Relaxed structures: Im-3m Nb(100) on P4/mmm BaNb7O9(001)

8 cells of Nb(100) on 5 of BaNb7O9(001), with [011] along [120]; the film is strained by +0.6% and +0.6% in the plane and −0.6% along its normal. The learned potential PET-MAD placed the film on the substrate, for up to three pairs of terminations. DFT then relaxed up to 6 Å on each side of the interface, with the rest of the substrate held and the rest of the film rigid, and the same atoms of each slab alone.

The interface (Ba5Nb91O45), relaxed in r2SCAN+rVV10:
141
Lattice="4.1912 8.3824 0 -8.3824 4.1912 0 0 0 35.84" pbc="T T F"
O -2.102 2.096 6.859
O -6.293 6.287 6.859
O -2.102 6.287 6.859
O 2.09 6.287 6.859
O -2.102 10.478 6.859
Ba 0.002 0.002 6.965
Ba -4.19 4.193 6.965
Ba 0.002 4.193 6.965
Ba -4.19 8.384 6.965
Ba 0.002 8.384 6.965
O -4.192 2.099 8.795
O 0 2.099 8.795
O -6.289 4.191 8.795
O -2.098 4.191 8.795
O 2.094 4.191 8.795
O -4.192 6.29 8.795
O 0 6.29 8.795
O -2.098 8.383 8.795
O 2.094 8.383 8.795
O -4.192 10.481 8.795
Nb -2.095 2.097 8.906
Nb -6.286 6.288 8.906
Nb -2.095 6.288 8.906
Nb 2.096 6.288 8.906
Nb -2.095 10.48 8.906
Nb -0.001 2.093 10.901
Nb -6.285 4.189 10.902
Nb -2.094 4.189 10.902
Nb -4.192 6.285 10.901
Nb 0 6.285 10.901
Nb -6.285 8.381 10.902
Nb -2.094 8.381 10.902
Nb 2.098 8.381 10.902
Nb -4.192 10.476 10.901
Nb -0.001 10.476 10.901
O -4.191 4.19 10.987
O 0.001 4.19 10.987
O -4.191 8.381 10.987
O 0.001 8.381 10.987
O -4.191 12.572 10.987
O -4.191 2.095 13.004
O 0.003 2.093 13.042
O -6.286 4.186 13.042
O -2.103 4.192 13.032
O 2.095 4.19 13.004
O -4.188 6.291 13.031
O -0.003 6.278 13.032
O -2.088 8.377 13.031
O 2.098 8.384 13.042
O -4.194 10.477 13.042
Nb -2.084 2.098 13.069
Nb -6.283 6.275 13.068
Nb -2.095 6.284 13.077
Nb 2.092 6.296 13.068
Nb -2.106 10.472 13.068
O -4.193 4.203 15.112
Nb -2.108 4.199 15.145
O -0.013 4.188 15.114
Nb 2.095 4.19 15.131
Nb -4.182 6.298 15.144
Nb -0.01 6.274 15.145
O -4.179 8.383 15.112
Nb -2.084 8.371 15.144
O 0.001 8.368 15.112
Nb 0 10.477 15.131
Nb -0.009 2.1 15.179
Nb -6.282 4.197 15.179
Nb 2.09 8.372 15.179
O 4.191 8.381 15.16
Nb -4.184 10.472 15.178
O 2.094 4.19 17.115
O -0.001 10.477 17.115
Nb -2.095 2.159 17.208
O -2.29 4.212 17.25
O -0.023 6.092 17.249
Nb -6.222 6.285 17.207
Nb 2.03 6.289 17.209
O -4.169 6.48 17.249
O -1.902 8.358 17.248
Nb -2.099 10.411 17.208
O 0.036 2.138 17.252
O -6.241 4.153 17.252
O 2.052 8.417 17.251
O -4.228 10.431 17.251
Nb -2.096 6.284 17.457
Nb -3.039 4.064 19.302
Nb 0.125 5.337 19.301
Nb -4.313 7.231 19.302
Nb -1.145 8.505 19.3
Nb 0.622 2.22 19.357
Nb -6.15 3.569 19.357
Nb 1.974 9 19.356
Nb -4.807 10.347 19.357
Nb -2.089 6.284 20.822
Nb -1.137 3.143 20.98
Nb -8.374 4.186 20.966
Nb -5.229 5.33 20.981
Nb 1.052 7.234 20.977
Nb -6.282 8.378 20.987
Nb -3.041 9.423 20.977
Nb 0.008 10.472 20.989
Nb 1.017 2.118 22.639
Nb -6.252 3.177 22.64
Nb -3.099 4.189 22.615
Nb 0.007 5.271 22.613
Nb -4.18 7.295 22.614
Nb -1.074 8.376 22.612
Nb 2.077 9.386 22.64
Nb -5.192 10.446 22.64
Nb -4.181 2.092 24.241
Nb -1.037 3.14 24.241
Nb -8.372 4.188 24.241
Nb -5.228 5.235 24.241
Nb -2.085 6.283 24.241
Nb 1.058 7.331 24.241
Nb -6.276 8.379 24.241
Nb -3.133 9.427 24.241
Nb -2.084 1.045 25.895
Nb -6.275 3.141 25.895
Nb -3.131 4.189 25.895
Nb 0.012 5.237 25.895
Nb -7.323 6.284 25.895
Nb -4.179 7.332 25.895
Nb -1.036 8.38 25.895
Nb -5.227 10.476 25.895
Nb -4.181 2.09 27.55
Nb -1.038 3.138 27.55
Nb -8.373 4.186 27.55
Nb -5.229 5.234 27.55
Nb -2.086 6.282 27.55
Nb 1.058 7.329 27.55
Nb -6.277 8.377 27.55
Nb -3.133 9.425 27.55
Nb -3.135 4.182 29
Nb 0.008 5.23 29
Nb -7.327 6.278 29
Nb -4.183 7.326 29
Nb -1.04 8.373 29
Nb 2.103 9.421 29
Nb -5.231 10.469 29
Nb -2.088 11.517 29

The strained slab of Im-3m Nb(100) alone (Nb56), relaxed in r2SCAN+rVV10:
56
Lattice="4.1912 8.3824 0 -8.3824 4.1912 0 0 0 23.04" pbc="T T F"
Nb -2.066 1.04 6.764
Nb -6.257 3.135 6.764
Nb -3.114 4.183 6.764
Nb 0.029 5.231 6.764
Nb -7.305 6.279 6.764
Nb -4.162 7.326 6.764
Nb -1.018 8.374 6.764
Nb -5.21 10.47 6.764
Nb -4.162 2.09 8.214
Nb -1.019 3.138 8.214
Nb -8.354 4.185 8.214
Nb -5.21 5.233 8.214
Nb -2.067 6.281 8.214
Nb 1.077 7.329 8.214
Nb -6.258 8.377 8.214
Nb -3.115 9.425 8.214
Nb -2.066 1.043 9.875
Nb -6.257 3.138 9.875
Nb -3.114 4.186 9.875
Nb 0.029 5.234 9.875
Nb -7.305 6.282 9.875
Nb -4.162 7.33 9.875
Nb -1.018 8.377 9.875
Nb -5.21 10.473 9.875
Nb -4.159 2.091 11.517
Nb -1.016 3.139 11.517
Nb -8.351 4.187 11.517
Nb -5.207 5.235 11.517
Nb -2.064 6.283 11.517
Nb 1.08 7.33 11.517
Nb -6.255 8.378 11.517
Nb -3.112 9.426 11.517
Nb -2.062 1.045 13.171
Nb -6.253 3.14 13.171
Nb -3.11 4.188 13.171
Nb 0.033 5.236 13.171
Nb -7.301 6.284 13.171
Nb -4.158 7.332 13.171
Nb -1.015 8.379 13.171
Nb -5.206 10.475 13.171
Nb -4.16 2.09 14.826
Nb -1.016 3.138 14.826
Nb -8.351 4.186 14.826
Nb -5.208 5.233 14.826
Nb -2.064 6.281 14.826
Nb 1.079 7.329 14.826
Nb -6.255 8.377 14.826
Nb -3.112 9.425 14.826
Nb -2.066 1.038 16.276
Nb -6.258 3.134 16.276
Nb -3.114 4.182 16.276
Nb 0.029 5.23 16.276
Nb -7.305 6.277 16.276
Nb -4.162 7.325 16.276
Nb -1.019 8.373 16.276
Nb -5.21 10.469 16.276

The interface (Ba5Nb91O45), relaxed in r2SCAN+rVV10:
141
Lattice="4.1912 8.3824 0 -8.3824 4.1912 0 0 0 35.84" pbc="T T F"
O -0.006 2.095 6.738
O -6.298 4.196 6.735
O -2.107 4.196 6.735
O 2.085 4.196 6.735
O -4.197 6.286 6.738
O -0.006 6.286 6.738
O -2.107 8.387 6.735
O 2.085 8.387 6.735
O -4.197 10.477 6.738
O -0.006 10.477 6.738
Nb -2.097 2.106 6.867
Nb -6.288 6.297 6.867
Nb -2.097 6.297 6.867
Nb 2.094 6.297 6.867
Nb -2.097 10.488 6.867
Nb -4.197 2.099 8.767
Nb -0.006 2.099 8.767
Nb -6.289 4.183 8.767
Nb -2.098 4.183 8.767
Nb -4.197 6.29 8.767
Nb -0.006 6.29 8.767
Nb -6.289 8.374 8.767
Nb -2.098 8.374 8.767
Nb 2.093 8.374 8.767
Nb -4.197 10.481 8.767
O -0.004 0.003 8.933
O -4.195 4.194 8.933
O -0.004 4.194 8.933
O -4.195 8.386 8.933
O -0.004 8.386 8.933
Nb -2.098 2.099 10.989
O -0.005 2.096 10.956
O -6.297 4.196 10.956
O -2.106 4.196 10.956
O 2.086 4.196 10.956
Nb -6.289 6.29 10.989
O -4.196 6.287 10.956
Nb -2.098 6.29 10.989
O -0.005 6.287 10.956
Nb 2.093 6.29 10.989
O -2.106 8.387 10.956
O 2.086 8.387 10.956
O -4.196 10.478 10.956
Nb -2.098 10.481 10.989
O -0.004 10.478 10.956
O -0.003 0.002 13.027
O -4.198 4.196 13.027
Nb -2.101 4.195 13.05
O -0.002 4.196 13.033
O -4.2 8.388 13.029
O -0.004 8.383 13.021
Nb 0.009 2.101 13.061
Nb -6.292 4.201 13.071
Nb 2.091 4.199 13.089
Nb -4.208 6.293 13.065
Nb 0.004 6.292 13.074
Nb -2.103 8.389 13.065
Nb 2.095 8.367 13.067
Nb -4.208 10.48 13.085
Nb -0.011 10.478 13.051
Nb -2.092 2.093 15.029
Nb -2.123 6.292 15.045
O -2.108 4.193 15.123
Nb -6.299 6.295 15.056
Nb 2.09 6.32 15.062
Nb -2.083 10.462 15.063
O 0.009 10.46 15.125
O 0 2.098 15.155
O -6.29 4.193 15.162
O 2.091 4.209 15.204
O -4.215 6.302 15.158
O -0.009 6.306 15.169
O -2.112 8.377 15.165
O 2.104 8.39 15.162
O -4.197 10.481 15.203
Ba -4.157 4.139 16.822
Ba -0.108 4.206 16.83
Ba -8.308 4.262 16.933
Ba 0.007 8.415 16.938
Ba -4.186 8.336 16.955
O -1.863 10.419 17.243
O -2.053 2.182 17.254
O -2.271 6.154 17.267
O -6.416 6.229 17.582
O 1.866 6.663 17.715
Nb -1.33 10.37 19.22
Nb -2.002 2.3 19.259
Nb -2.505 5.883 19.259
Nb 1.435 3.145 19.4
Nb -6.012 4.84 19.393
Nb 0.51 6.217 19.402
Nb 2.925 7.463 19.447
Nb -3.896 8.814 19.924
Nb -3.932 3.604 20.891
Nb 1.158 8.718 20.914
Nb 0.169 1.366 20.954
Nb -0.813 4.445 20.968
Nb -1.727 7.785 20.958
Nb -4.934 6.636 21.094
Nb -2.981 11.011 21.086
Nb 2.283 5.54 21.189
Nb -1.89 2.485 22.571
Nb 1.222 3.494 22.706
Nb -6.025 4.583 22.669
Nb -2.885 5.582 22.652
Nb 0.21 6.656 22.679
Nb 3.366 7.753 22.696
Nb -0.789 9.822 22.655
Nb -3.922 8.757 22.784
Nb 0.232 1.435 24.286
Nb -3.959 3.531 24.286
Nb -0.816 4.578 24.286
Nb 2.328 5.626 24.286
Nb -5.007 6.674 24.286
Nb -1.864 7.722 24.286
Nb 1.28 8.77 24.286
Nb -2.911 10.865 24.286
Nb -1.862 2.484 25.94
Nb 1.281 3.532 25.94
Nb -6.053 4.58 25.94
Nb -2.91 5.627 25.94
Nb 0.233 6.675 25.94
Nb 3.377 7.723 25.94
Nb -3.958 8.771 25.94
Nb -0.814 9.819 25.94
Nb 0.231 1.433 27.595
Nb -3.96 3.529 27.595
Nb -0.816 4.577 27.595
Nb 2.327 5.625 27.595
Nb -5.008 6.672 27.595
Nb -1.864 7.72 27.595
Nb 1.279 8.768 27.595
Nb -2.912 10.864 27.595
Nb -1.866 2.477 29.045
Nb 1.277 3.525 29.045
Nb -6.057 4.573 29.045
Nb -2.914 5.621 29.045
Nb 0.229 6.669 29.045
Nb 3.373 7.716 29.045
Nb -3.962 8.764 29.045
Nb -0.818 9.812 29.045
